Relaxed surfaces of Zr6ON5 (C2/m)

Miller indices refer to the conventional cell with roughly a = 5.7 Å, b = 9.8 Å, c = 5.7 Å, beta = 109.6°. A slab's termination, or an adsorbate's site, needn't be the most stable one. Unless it was free, the lattice is the bulk crystal's, which may come from another functional.

A (131) slab with S added as an adsorbate (N20O4SZr24), relaxed in RPBE with the first 24 atoms held:
49
Lattice="7.3114 0 0 2.9197 8.7798 0 0 0 22.0875" pbc="T T F"
N 5.154 0.716 6.236
N 3.659 3.68 6.241
N 6.608 5.139 6.221
N 0.762 2.197 6.282
O 2.202 6.58 6.347
N 5.124 8.049 6.251
Zr 2.983 1.469 6.447
Zr 5.812 2.915 6.441
Zr 1.44 4.282 6.44
Zr 4.498 5.814 6.429
Zr 7.239 7.388 6.446
Zr 0.078 0.113 6.453
Zr 6.61 5.127 8.548
Zr 5.189 0.706 8.639
O 2.925 1.474 8.645
N 5.842 2.938 8.645
Zr 3.7 3.74 8.64
N 1.488 4.386 8.604
N 4.389 5.857 8.621
N 7.317 7.324 8.618
N 2.95 8.778 8.614
Zr 7.981 2.234 8.681
Zr 9.491 6.582 8.711
Zr 5.098 7.971 8.651
Zr 5.82 2.871 10.936
Zr 1.494 4.38 10.886
O 6.564 5.12 10.903
Zr 4.345 5.87 10.941
Zr 7.344 7.373 10.929
Zr 2.927 8.778 10.874
N 5.133 0.739 10.98
N 8.022 2.208 10.992
N 3.663 3.665 10.959
N 9.499 6.583 11
N 5.121 8.031 10.981
Zr 2.919 1.46 11.08
Zr 9.43 6.479 13.144
Zr 5 0.789 13.172
Zr 0.793 2.303 13.163
N 5.864 2.923 13.238
Zr 3.685 3.635 13.156
N 8.744 4.402 13.221
N 4.371 5.874 13.237
Zr 5.207 8.023 13.155
O 10.222 8.769 13.24
N 7.296 7.302 13.252
N 2.905 1.458 13.429
Zr 6.524 5.113 13.776
S 6.585 5.115 16.057

A (131) slab with S added as an adsorbate (N20O4SZr24), relaxed in RPBE with the first 24 atoms held:
49
Lattice="7.3114 0 0 2.9197 8.7798 0 0 0 22.0875" pbc="T T F"
N 5.154 0.716 6.236
N 3.659 3.68 6.241
N 6.608 5.139 6.221
N 0.762 2.197 6.282
O 2.202 6.58 6.347
N 5.124 8.049 6.251
Zr 2.983 1.469 6.447
Zr 5.812 2.915 6.441
Zr 1.44 4.282 6.44
Zr 4.498 5.814 6.429
Zr 7.239 7.388 6.446
Zr 0.078 0.113 6.453
Zr 6.61 5.127 8.548
Zr 5.189 0.706 8.639
O 2.925 1.474 8.645
N 5.842 2.938 8.645
Zr 3.7 3.74 8.64
N 1.488 4.386 8.604
N 4.389 5.857 8.621
N 7.317 7.324 8.618
N 2.95 8.778 8.614
Zr 7.981 2.234 8.681
Zr 9.491 6.582 8.711
Zr 5.098 7.971 8.651
Zr 0.011 0.013 10.845
Zr 1.533 4.365 10.911
Zr 7.372 7.413 10.909
Zr 2.927 1.473 11.049
N 8.033 2.207 10.993
Zr 5.802 2.814 10.969
N 3.668 3.651 10.951
O 6.561 5.126 10.986
Zr 4.277 5.871 10.957
N 5.124 8.03 10.987
N 5.126 0.723 11.063
N 9.483 6.595 11.062
O 0.166 0.112 13.008
N 7.162 7.22 13.116
Zr 5.158 7.968 13.149
Zr 0.763 2.294 13.159
Zr 3.693 3.66 13.171
Zr 6.511 5.081 13.159
N 2.944 1.419 13.349
N 5.849 2.877 13.346
N 8.733 4.405 13.336
N 4.355 5.863 13.334
Zr 9.378 6.514 13.347
Zr 5.061 0.701 13.407
S 8.884 8.095 15.372

A (10-1) slab with S added as an adsorbate (N20O4SZr24), relaxed in RPBE with the first 24 atoms held:
49
Lattice="6.5374 0 0 0 9.8171 0 0 0 22.1326" pbc="T T F"
N 4.905 4.909 6.223
N 1.643 1.64 6.283
N 4.899 1.637 6.265
O 1.643 4.909 6.324
N 1.643 8.177 6.283
N 4.899 8.18 6.265
Zr 0.003 0 6.476
Zr 3.274 0 6.461
Zr 3.329 3.206 6.466
Zr 6.474 3.215 6.457
Zr 3.329 6.611 6.466
Zr 6.474 6.602 6.457
Zr 4.907 4.909 8.543
N 3.27 3.272 8.646
N 3.27 6.545 8.646
N 0.013 0 8.654
O 3.261 0 8.684
Zr 1.597 1.69 8.66
Zr 4.949 1.683 8.664
N 0.009 3.298 8.663
Zr 1.642 4.909 8.721
N 0.009 6.519 8.663
Zr 1.597 8.127 8.66
Zr 4.949 8.134 8.664
Zr 0.029 0 10.935
Zr 3.251 3.234 10.935
O 4.909 4.909 10.92
Zr 3.251 6.583 10.935
N 4.921 1.648 10.992
N 1.637 1.654 10.987
Zr 0.033 3.241 10.965
N 1.646 4.909 11.007
Zr 0.033 6.576 10.965
N 1.637 8.163 10.987
N 4.921 8.169 10.992
Zr 3.268 0 11.123
Zr 1.721 1.639 13.183
Zr 4.837 1.684 13.186
N 0.013 3.273 13.24
Zr 1.644 4.909 13.173
N 0.013 6.544 13.24
Zr 4.837 8.133 13.186
Zr 1.721 8.179 13.183
O 0.012 0 13.35
N 3.288 3.268 13.253
N 3.288 6.549 13.253
N 3.298 0 13.476
Zr 4.934 4.909 13.778
S 4.904 4.909 16.056

A (10-1) slab with S added as an adsorbate (N20O4SZr24), relaxed in RPBE with the first 24 atoms held:
49
Lattice="6.5374 0 0 0 9.8171 0 0 0 22.1326" pbc="T T F"
N 4.905 4.909 6.223
N 1.643 1.64 6.283
N 4.899 1.637 6.265
O 1.643 4.909 6.324
N 1.643 8.177 6.283
N 4.899 8.18 6.265
Zr 0.003 0 6.476
Zr 3.274 0 6.461
Zr 3.329 3.206 6.466
Zr 6.474 3.215 6.457
Zr 3.329 6.611 6.466
Zr 6.474 6.602 6.457
Zr 4.907 4.909 8.543
N 3.27 3.272 8.646
N 3.27 6.545 8.646
N 0.013 0 8.654
O 3.261 0 8.684
Zr 1.597 1.69 8.66
Zr 4.949 1.683 8.664
N 0.009 3.298 8.663
Zr 1.642 4.909 8.721
N 0.009 6.519 8.663
Zr 1.597 8.127 8.66
Zr 4.949 8.134 8.664
Zr 0 0.016 10.892
Zr 0.051 3.185 10.946
Zr 3.229 3.21 10.975
N 1.627 4.902 10.969
O 4.926 4.885 10.959
Zr 0.044 6.61 10.98
Zr 3.241 6.605 10.973
N 1.635 8.219 10.976
N 4.909 8.209 10.991
Zr 3.267 0.02 11.113
N 1.635 1.614 11.089
N 4.907 1.634 11.102
O 6.53 9.661 13.045
N 6.513 3.413 13.127
Zr 1.637 4.938 13.144
Zr 4.887 4.964 13.171
Zr 1.685 8.106 13.183
Zr 4.853 8.101 13.178
N 6.534 6.557 13.347
N 3.274 0.051 13.36
Zr 1.633 1.713 13.437
Zr 4.915 1.733 13.433
N 3.273 3.252 13.387
N 3.271 6.555 13.405
S 0.013 1.507 15.431
